Relaxed structures from a DFT study of F on O's site in amorphous In-Ga oxide (In:Ga = 1:1)

They can include metastable forms and reference structures, such as a clean host or a free molecule. Learned potentials proposed many of the starting structures, and made any amorphous part.

A periodic cell (FGa36In36O107, charge +1), relaxed in r2SCAN:
180
Lattice="13.3057 0 0 0 13.3057 0 0 0 13.3057" pbc="T T T"
In 11.015 12.895 0.007
In 8.759 6.223 0.086
O 11.623 10.831 0.09
O 10.263 7.688 0.312
O 2.247 5.835 0.448
In 0.539 1.595 0.542
O 5.271 2.684 0.568
O 8.069 4.191 0.736
In 5.992 8.309 0.731
Ga 11.854 4.091 0.848
O 6.653 6.263 0.819
O 6.008 10.407 0.869
In 2.905 7.623 1.043
Ga 9.194 2.768 1.068
Ga 7.914 0.01 1.312
O 12.591 5.705 1.321
Ga 2.258 11.007 1.306
Ga 3.57 2.764 1.399
O 9.473 12.438 1.415
O 12.082 0.605 1.494
In 12.927 9.631 1.523
O 1.833 9.239 1.606
O 9.318 9.613 1.819
O 0.044 3.224 1.919
O 8.059 1.698 1.995
O 10.579 3.502 1.997
In 1.173 5.057 1.989
O 0.58 11.378 2.06
O 1.278 0.747 2.334
O 4.57 7.881 2.31
O 9.229 6.269 2.395
O 3.489 11.812 2.442
O 6.479 13 2.384
O 4.046 1.392 2.54
Ga 9.924 7.996 2.497
O 2.869 3.952 2.603
In 7.213 5.32 2.629
O 11.808 8.233 2.639
Ga 9.736 11.166 2.712
Ga 12.817 12.7 2.658
In 6.09 1.828 2.767
In 5.542 11.199 2.841
Ga 2.835 0.133 3.135
O 5.647 3.93 3.053
O 11.457 11.401 3.307
O 1.067 6.648 3.425
In 13.164 2.075 3.679
O 8.288 3.877 3.741
O 6.267 9.358 3.678
Ga 4.116 4.5 3.811
In 10.185 4.637 3.787
Ga 12.618 7.111 3.846
O 8.37 11.309 3.948
Ga 5.133 7.816 4.075
O 11.997 5.436 4.223
O 12.732 0.141 4.348
O 6.563 6.601 4.251
O 9.312 8.451 4.284
O 3.761 6.143 4.455
Ga 7.837 9.605 4.58
O 6.765 1.548 4.748
O 11.486 2.908 4.832
O 2.469 0.309 4.896
O 5.755 12.078 4.852
O 1.059 3.204 4.957
Ga 2.094 6.683 4.978
In 7.665 13.002 4.99
Ga 11.517 12.045 5.133
Ga 7.641 3.068 5.246
F 3.982 3.31 5.332
O 12.119 7.944 5.449
O 10.058 13.268 5.386
O 9.06 5.598 5.646
O 1.585 8.395 5.562
Ga 10.47 8.702 5.732
Ga 7.263 5.98 5.818
O 4.491 8.346 5.76
O 10.505 10.522 5.81
Ga 10.586 1.656 5.852
In 12.917 4.421 5.886
O 3.015 11.088 5.928
In 2.302 2.001 6.148
O 6.521 4.269 6.105
Ga 2.994 9.338 6.215
O 9.002 2.543 6.323
O 1.102 5.914 6.327
O 7.823 9.746 6.391
O 12.762 11.727 6.454
In 4.625 12.267 6.498
In 1.413 12.422 6.487
O 0.714 1.061 7.133
In 0.162 7.82 7.075
O 7.839 12.85 7.085
O 11.612 5.511 7.227
Ga 9.852 5.967 7.234
In 9.244 11.326 7.221
O 3.212 0.227 7.344
In 4.907 3.944 7.336
O 9.721 7.836 7.28
O 6.849 6.861 7.405
O 11.216 2.008 7.596
O 3.819 5.684 7.614
In 4.69 7.519 7.81
O 3.118 3 7.942
O 0.257 3.844 7.936
Ga 7.665 8.716 7.939
O 2.908 8.756 8.018
Ga 12.969 2.078 8.188
O 12.246 9.131 8.218
O 1.155 11.041 8.169
Ga 12.529 11.038 8.248
In 9.413 2.773 8.369
O 5.851 9.098 8.419
O 5.53 11.96 8.386
In 2.069 4.923 8.502
O 9.085 4.898 8.607
O 10.823 11.788 8.568
Ga 6.924 13.289 8.649
O 5.473 1.307 8.659
O 8.827 10.025 8.842
Ga 12.307 5.452 8.93
O 0.55 6.519 8.876
O 6.018 4.196 9.091
In 3.43 1.143 9.178
O 7.863 1.702 9.152
Ga 2.095 9.921 9.23
In 10.421 8.486 9.26
In 7.269 5.815 9.443
Ga 5.28 10.504 9.446
O 8.194 7.741 9.628
Ga 6.268 2.546 9.78
O 11.016 6.543 9.841
O 13.02 1.402 9.876
O 3.539 10.661 10.137
O 12.103 4.115 10.187
O 7.736 12.658 10.209
O 2.882 6.554 10.261
In 9.623 11.486 10.315
O 12.975 11.591 10.256
O 5.748 7.015 10.419
O 9.86 2.758 10.468
Ga 1.217 7.218 10.546
O 1.055 9.023 10.48
O 2.278 13.258 10.53
O 1.827 3.912 10.582
Ga 0.429 13.189 10.672
In 10.051 4.86 10.793
O 4.225 2.177 10.894
O 6.222 10.009 10.939
Ga 6.994 8.339 10.95
O 10.771 9.598 11.004
In 8.56 1.088 11.313
In 11.553 1.875 11.326
O 10.425 13.251 11.278
Ga 0.222 4.319 11.367
O 8.027 5.326 11.448
O 6.844 2.49 11.548
Ga 4.258 6.587 11.46
Ga 3.182 11.908 11.506
O 0.175 6.139 11.615
In 12.783 10.082 11.622
Ga 3.211 3.504 11.734
O 4.846 12.547 11.945
O 4.533 4.803 11.998
O 8.721 11.133 12.206
O 13.009 0.43 12.308
In 5.373 1.158 12.448
In 6.667 11.415 12.404
O 7.735 8.257 12.639
O 12.75 3.208 12.658
In 6.433 4.297 12.755
O 10.677 5.125 12.787
O 4.315 7.864 12.773
O 2.088 11.415 12.839
O 7.233 0.15 12.903
O 9.898 1.742 13.011
In 12.07 6.847 13.002
O 13.132 8.598 13.019
In 9.707 9.579 13.002
O 2.457 2.597 13.235

A periodic cell (FGa36In36O107, charge +1), relaxed in HSE06:
180
Lattice="13.3057 0 0 0 13.3057 0 0 0 13.3057" pbc="T T T"
In 11.02 12.876 0.018
In 8.744 6.224 0.076
O 11.619 10.824 0.077
O 10.246 7.683 0.293
O 5.258 2.652 0.543
O 2.232 5.879 0.461
In 0.533 1.595 0.554
O 8.053 4.198 0.719
In 5.991 8.302 0.723
Ga 11.847 4.086 0.84
O 6.664 6.274 0.837
O 6.011 10.393 0.884
Ga 9.177 2.777 1.052
In 2.916 7.644 1.052
Ga 7.904 0.023 1.288
O 12.592 5.691 1.302
Ga 2.251 11.025 1.324
Ga 3.575 2.754 1.402
O 9.458 12.442 1.404
O 12.087 0.583 1.478
In 12.936 9.623 1.502
O 1.83 9.252 1.582
O 9.337 9.623 1.815
O 0.039 3.223 1.924
O 8.034 1.709 1.966
O 10.561 3.514 1.977
In 1.172 5.06 1.971
O 0.56 11.368 2.066
O 1.275 0.748 2.338
O 4.575 7.899 2.311
O 6.459 13.005 2.342
O 9.227 6.281 2.395
Ga 9.922 8.005 2.496
O 3.479 11.819 2.472
O 4.042 1.407 2.572
O 2.874 3.968 2.581
In 7.207 5.324 2.627
O 11.81 8.234 2.62
Ga 9.727 11.181 2.71
Ga 12.806 12.699 2.668
In 6.087 1.817 2.777
In 5.542 11.219 2.847
O 5.644 3.927 3.041
Ga 2.827 0.145 3.157
O 11.435 11.427 3.324
O 1.049 6.646 3.408
In 13.187 2.08 3.688
O 8.291 3.902 3.743
O 6.255 9.39 3.708
Ga 4.113 4.506 3.796
In 10.186 4.647 3.763
Ga 12.607 7.114 3.84
O 8.37 11.323 3.955
Ga 5.139 7.833 4.07
O 11.974 5.451 4.232
O 6.552 6.602 4.249
O 12.716 0.163 4.339
O 9.31 8.476 4.279
O 3.742 6.142 4.447
Ga 7.836 9.623 4.589
O 6.818 1.548 4.729
O 11.501 2.919 4.815
O 2.435 0.325 4.911
O 5.767 12.115 4.857
O 1.052 3.186 4.991
Ga 2.077 6.694 4.955
In 7.688 13.005 5.018
Ga 11.509 12.064 5.144
Ga 7.657 3.08 5.245
F 3.971 3.333 5.327
O 12.108 7.959 5.433
O 10.061 13.294 5.382
O 1.581 8.403 5.561
O 9.051 5.605 5.657
O 4.471 8.354 5.745
Ga 10.461 8.71 5.73
Ga 10.598 1.678 5.835
Ga 7.26 5.98 5.812
O 10.508 10.53 5.83
In 12.915 4.427 5.884
O 3.021 11.102 5.947
O 6.512 4.269 6.09
In 2.31 2.003 6.173
Ga 2.979 9.352 6.211
O 9.023 2.568 6.32
O 1.054 5.944 6.285
O 7.833 9.726 6.402
O 12.766 11.76 6.459
In 4.642 12.253 6.506
In 1.426 12.434 6.511
In 0.147 7.812 7.048
O 7.865 12.822 7.093
O 0.769 1.055 7.204
O 11.606 5.485 7.234
Ga 9.852 5.96 7.238
In 9.25 11.298 7.247
O 3.263 0.24 7.343
In 4.897 4.003 7.321
O 9.736 7.828 7.279
O 6.827 6.85 7.398
O 11.243 2.025 7.574
O 3.79 5.701 7.646
In 4.681 7.531 7.762
O 3.161 3.002 7.95
O 0.294 3.841 7.929
Ga 7.657 8.703 7.951
O 2.926 8.778 8.012
Ga 12.983 2.087 8.2
O 12.254 9.119 8.206
O 1.151 11.029 8.16
Ga 12.533 11.029 8.235
In 9.453 2.777 8.363
O 5.847 9.065 8.444
O 5.569 11.907 8.361
In 2.075 4.899 8.562
O 9.083 4.889 8.611
O 10.826 11.752 8.586
Ga 6.947 13.252 8.656
O 5.502 1.226 8.769
Ga 12.304 5.478 8.931
O 0.561 6.513 8.868
O 8.832 10.002 8.852
O 7.905 1.699 9.11
O 6.037 4.18 9.059
In 3.448 1.138 9.187
In 10.425 8.486 9.249
Ga 2.093 9.921 9.23
In 7.266 5.808 9.45
Ga 5.271 10.485 9.45
O 8.175 7.728 9.621
Ga 6.34 2.538 9.735
O 10.996 6.545 9.825
O 12.997 1.397 9.883
O 3.533 10.667 10.135
O 12.103 4.132 10.168
O 7.796 12.665 10.193
O 2.869 6.536 10.298
In 9.631 11.472 10.33
O 13.001 11.587 10.266
O 9.883 2.747 10.463
O 5.759 6.982 10.457
Ga 1.21 7.214 10.547
O 1.054 9.017 10.474
O 2.28 13.247 10.513
O 1.815 3.919 10.607
Ga 0.434 13.195 10.675
In 10.054 4.851 10.789
O 4.173 2.153 10.927
O 6.217 10.003 10.943
Ga 6.983 8.329 10.951
O 10.77 9.589 10.994
In 8.575 1.079 11.309
In 11.551 1.854 11.345
O 10.43 13.231 11.31
Ga 0.199 4.325 11.366
O 8.032 5.307 11.441
O 6.846 2.479 11.517
Ga 4.256 6.57 11.479
Ga 3.188 11.914 11.508
O 0.147 6.146 11.606
In 12.766 10.072 11.602
Ga 3.197 3.488 11.757
O 4.859 12.534 11.942
O 4.529 4.785 12.018
O 8.699 11.09 12.192
O 13.023 0.447 12.309
In 5.381 1.149 12.407
In 6.656 11.39 12.427
O 7.72 8.244 12.636
O 12.732 3.211 12.653
In 6.429 4.268 12.741
O 10.667 5.135 12.773
O 4.318 7.853 12.785
O 7.236 0.134 12.874
O 2.123 11.448 12.865
O 9.881 1.749 13.001
In 12.057 6.845 13.009
O 13.1 8.601 13.004
In 9.711 9.575 13.004
O 2.432 2.611 13.263

A periodic cell (FGa36In36O107, charge -1), relaxed in r2SCAN:
180
Lattice="13.3057 0 0 0 13.3057 0 0 0 13.3057" pbc="T T T"
In 8.663 6.286 0.004
In 11.139 12.914 0.029
O 11.616 10.822 0.103
O 2.395 2.785 0.19
O 10.182 7.759 0.375
O 5.292 2.707 0.477
O 2.27 5.785 0.453
In 0.616 1.605 0.636
O 8.006 4.262 0.672
In 5.945 8.334 0.694
O 6.591 6.321 0.78
O 6.011 10.41 0.87
Ga 9.179 2.891 0.998
In 2.875 7.601 1.046
Ga 11.984 3.95 1.09
Ga 7.938 0.043 1.23
O 12.637 5.631 1.285
Ga 2.277 10.962 1.344
O 9.518 12.499 1.383
Ga 3.713 2.904 1.53
O 12.152 0.607 1.555
In 12.92 9.602 1.556
O 1.81 9.203 1.673
O 9.279 9.699 1.806
O 8.066 1.749 1.851
O 10.508 3.591 2.028
O 0.574 11.374 1.991
O 0.103 3.17 2.088
In 1.252 5.023 2.053
O 4.538 7.961 2.274
O 6.55 12.99 2.341
O 1.372 0.718 2.441
O 9.121 6.342 2.363
Ga 9.874 8.05 2.434
O 4.137 1.377 2.496
O 3.5 11.788 2.48
In 7.034 5.317 2.573
O 11.771 8.206 2.637
In 6.161 1.852 2.724
Ga 9.737 11.232 2.707
Ga 12.861 12.672 2.7
O 2.888 3.954 2.787
In 5.568 11.219 2.849
O 5.503 3.898 3.042
Ga 2.973 0.147 3.196
O 11.469 11.4 3.304
O 1.03 6.693 3.377
O 8.223 3.969 3.673
In 10.047 4.882 3.726
O 6.244 9.366 3.675
In 0.179 1.957 3.883
Ga 12.585 7.08 3.857
O 8.378 11.317 3.955
Ga 5.054 7.794 4.054
Ga 4.047 4.342 4.228
O 11.958 5.39 4.169
O 6.519 6.616 4.222
O 9.295 8.472 4.241
O 3.718 6.227 4.35
O 12.953 13.277 4.425
O 6.975 1.557 4.618
Ga 7.818 9.602 4.557
O 5.692 12.149 4.82
O 11.814 2.762 4.904
Ga 2.078 6.763 4.932
O 2.792 0.374 5.005
In 7.627 12.971 4.995
O 1.301 3.261 5.053
Ga 7.736 3.085 5.212
Ga 11.585 11.986 5.165
O 10.199 13.246 5.391
O 12.081 7.911 5.454
O 1.577 8.475 5.548
O 9.107 5.744 5.591
O 4.458 8.419 5.735
Ga 10.43 8.672 5.709
Ga 10.751 1.619 5.849
In 12.962 4.38 5.848
Ga 7.287 6.005 5.764
O 10.532 10.488 5.811
O 2.967 11.199 5.997
O 9.245 2.689 6.13
O 6.716 4.284 6.156
O 0.978 6 6.202
Ga 2.985 9.44 6.199
In 2.485 2.04 6.316
O 7.864 9.733 6.368
In 4.481 12.656 6.382
O 12.787 11.629 6.511
F 4.986 1.629 6.631
In 1.362 12.47 6.611
O 0.63 1.168 6.932
In 4.784 3.945 6.949
O 7.932 12.856 7.043
In 0.17 7.827 7.061
O 11.546 5.289 7.187
In 9.276 11.315 7.214
Ga 9.858 5.949 7.252
O 6.815 6.899 7.337
O 9.732 7.824 7.272
O 3 0.2 7.629
O 3.748 5.729 7.59
O 11.215 1.931 7.66
In 4.649 7.55 7.746
Ga 7.654 8.714 7.91
O 0.27 3.867 8.028
O 2.866 8.8 7.997
O 3.097 3.025 8.149
Ga 12.985 2.071 8.182
In 9.358 2.746 8.228
O 5.588 12.005 8.171
O 12.273 9.098 8.268
Ga 12.531 10.995 8.311
O 1.124 11.119 8.326
O 5.838 9.12 8.377
O 7.544 1.872 8.491
O 8.964 4.868 8.542
Ga 6.922 0.018 8.588
O 10.853 11.777 8.571
In 2.171 4.903 8.725
O 8.844 10.016 8.84
O 5.779 4.198 8.931
Ga 12.339 5.292 8.857
O 0.522 6.476 8.858
In 7.103 5.786 9.324
In 10.406 8.453 9.252
Ga 2.117 9.939 9.258
Ga 5.294 10.607 9.304
In 3.382 1.204 9.387
O 5.464 0.935 9.595
Ga 6.27 2.599 9.603
O 10.958 6.444 9.621
O 8.141 7.707 9.57
O 13.043 1.365 9.871
O 8.014 12.875 10.024
O 3.586 10.694 10.106
O 9.735 2.683 10.334
O 12.017 4.059 10.264
O 2.802 6.544 10.283
O 5.663 7.084 10.345
In 9.686 11.525 10.31
O 12.877 11.596 10.375
Ga 1.123 7.217 10.517
O 1.071 9.03 10.509
In 9.914 4.865 10.671
Ga 0.409 13.166 10.744
O 2.244 13.204 10.664
O 1.715 4 10.76
Ga 6.947 8.393 10.849
O 6.266 10.12 10.814
O 10.765 9.548 11.017
O 3.911 2.256 11.142
In 11.539 1.946 11.284
O 7.875 5.331 11.332
In 8.593 1.112 11.379
O 6.875 2.543 11.387
Ga 4.221 6.649 11.437
O 10.488 13.274 11.353
Ga 0.089 4.39 11.482
O 0.037 6.212 11.606
Ga 3.193 11.852 11.552
In 12.785 10.03 11.667
Ga 3.077 3.657 11.966
O 4.489 4.893 12.015
O 8.678 11.161 12.146
O 4.807 12.511 12.1
In 5.354 1.196 12.227
O 13.046 0.503 12.367
In 6.619 11.405 12.425
In 6.397 4.277 12.644
O 10.49 5.296 12.625
O 7.675 8.293 12.553
O 4.244 7.933 12.743
O 7.23 0.173 12.82
O 12.689 3.229 12.767
O 2.116 11.249 12.856
O 9.94 1.885 12.96
In 9.682 9.641 12.991
In 11.95 6.819 13.063
O 13.082 8.546 13.071

A periodic cell (FGa36In36O107, charge -1), relaxed in HSE06:
180
Lattice="13.3057 0 0 0 13.3057 0 0 0 13.3057" pbc="T T T"
In 11.155 12.9 0.034
O 11.623 10.822 0.09
O 2.404 2.774 0.195
O 10.171 7.77 0.377
O 5.279 2.702 0.452
O 2.273 5.813 0.485
In 0.627 1.598 0.646
O 7.987 4.285 0.653
In 5.949 8.346 0.686
O 6.612 6.362 0.817
O 6.024 10.414 0.867
Ga 9.163 2.917 0.986
Ga 12.001 3.924 1.121
In 2.906 7.611 1.053
Ga 7.936 0.061 1.22
O 12.64 5.611 1.268
Ga 2.274 10.976 1.358
O 9.517 12.519 1.377
O 12.169 0.585 1.546
Ga 3.724 2.905 1.536
In 12.94 9.579 1.53
O 1.814 9.207 1.623
O 8.034 1.774 1.817
O 9.299 9.723 1.802
O 10.493 3.611 2.015
O 0.564 11.346 2.017
O 0.121 3.162 2.101
In 1.256 5.034 2.053
O 4.548 7.997 2.276
O 6.551 12.996 2.328
O 1.384 0.714 2.437
O 9.123 6.368 2.369
Ga 9.881 8.071 2.426
O 4.148 1.385 2.512
O 3.505 11.79 2.493
In 7.019 5.323 2.572
O 11.781 8.21 2.627
Ga 9.73 11.258 2.708
Ga 12.853 12.657 2.709
In 6.164 1.845 2.752
O 2.89 3.963 2.781
In 5.575 11.234 2.846
O 5.5 3.893 3.025
Ga 2.98 0.152 3.205
O 11.447 11.43 3.325
O 1.011 6.689 3.382
O 8.22 3.996 3.669
In 10.027 4.928 3.703
O 6.237 9.398 3.699
In 0.211 1.942 3.895
Ga 12.569 7.076 3.858
O 8.379 11.336 3.965
Ga 5.053 7.809 4.054
Ga 4.047 4.36 4.221
O 11.933 5.392 4.173
O 6.505 6.617 4.223
O 9.299 8.499 4.232
O 3.698 6.246 4.336
O 12.958 13.283 4.419
O 7.035 1.558 4.608
Ga 7.822 9.619 4.56
O 5.69 12.179 4.819
O 11.857 2.747 4.919
Ga 2.061 6.768 4.93
O 2.774 0.367 5.008
In 7.626 12.97 5.021
O 1.31 3.234 5.08
Ga 7.758 3.101 5.21
Ga 11.58 12.006 5.178
O 12.066 7.917 5.444
O 10.21 13.268 5.406
O 9.099 5.752 5.594
O 1.568 8.463 5.589
O 4.442 8.419 5.733
Ga 10.419 8.683 5.709
In 12.963 4.368 5.845
Ga 7.282 6.003 5.76
O 10.539 10.495 5.832
Ga 10.762 1.635 5.854
O 2.958 11.193 6.004
O 9.263 2.713 6.134
O 6.711 4.283 6.138
O 0.947 5.999 6.18
Ga 2.975 9.438 6.22
In 2.492 2.016 6.332
O 7.88 9.715 6.372
In 4.475 12.633 6.384
O 12.783 11.657 6.525
F 4.933 1.643 6.556
In 1.367 12.46 6.64
In 4.767 3.971 6.924
O 0.657 1.151 6.989
In 0.133 7.8 7.052
O 7.937 12.817 7.05
O 11.554 5.284 7.186
Ga 9.866 5.944 7.25
In 9.282 11.291 7.235
O 6.804 6.895 7.331
O 9.743 7.817 7.27
O 3.018 0.179 7.634
O 3.743 5.732 7.624
O 11.221 1.945 7.662
In 4.651 7.55 7.728
Ga 7.648 8.706 7.914
O 0.274 3.864 8.04
O 2.91 8.82 8.017
O 3.101 3.018 8.148
Ga 12.985 2.071 8.199
In 9.37 2.75 8.229
O 5.59 11.987 8.172
O 12.267 9.083 8.26
Ga 12.528 10.979 8.302
O 1.117 11.081 8.317
O 5.838 9.107 8.385
O 7.577 1.85 8.487
O 8.965 4.864 8.537
Ga 6.932 -0.001 8.59
O 10.851 11.746 8.595
In 2.174 4.885 8.748
O 8.846 9.998 8.846
O 5.802 4.184 8.9
Ga 12.341 5.284 8.857
O 0.525 6.465 8.858
In 10.403 8.446 9.245
In 7.095 5.781 9.315
Ga 2.117 9.929 9.272
Ga 5.282 10.593 9.306
In 3.394 1.198 9.377
O 5.467 0.943 9.534
Ga 6.29 2.588 9.569
O 10.947 6.44 9.599
O 8.126 7.697 9.561
O 13.012 1.366 9.889
O 8.028 12.877 10.026
O 3.578 10.702 10.115
O 9.742 2.685 10.331
O 12.015 4.07 10.272
O 2.789 6.521 10.311
O 5.659 7.068 10.347
In 9.681 11.521 10.32
O 12.908 11.594 10.387
Ga 1.114 7.202 10.522
O 1.066 9.014 10.51
O 2.241 13.212 10.648
In 9.902 4.87 10.655
O 1.716 3.99 10.779
Ga 6.934 8.383 10.84
O 6.254 10.111 10.816
Ga 0.407 13.178 10.756
O 10.76 9.543 11.005
O 3.919 2.227 11.136
In 11.527 1.95 11.303
O 7.854 5.311 11.309
In 8.599 1.112 11.375
O 6.87 2.519 11.363
Ga 4.223 6.63 11.44
O 10.483 13.27 11.382
Ga 0.086 4.384 11.49
O 0.028 6.204 11.614
In 12.763 10.016 11.642
Ga 3.199 11.876 11.551
Ga 3.09 3.623 11.963
O 4.494 4.874 12.019
O 8.669 11.127 12.133
O 4.828 12.52 12.07
In 5.365 1.193 12.231
O 13.054 0.519 12.376
In 6.62 11.396 12.419
O 7.662 8.277 12.538
In 6.404 4.247 12.612
O 10.444 5.35 12.587
O 4.26 7.911 12.748
O 7.239 0.161 12.808
O 12.677 3.23 12.777
O 9.918 1.916 12.945
O 2.149 11.311 12.884
O 13.036 8.541 13.048
In 9.703 9.648 12.995
In 11.93 6.804 13.066
In 8.639 6.31 13.296
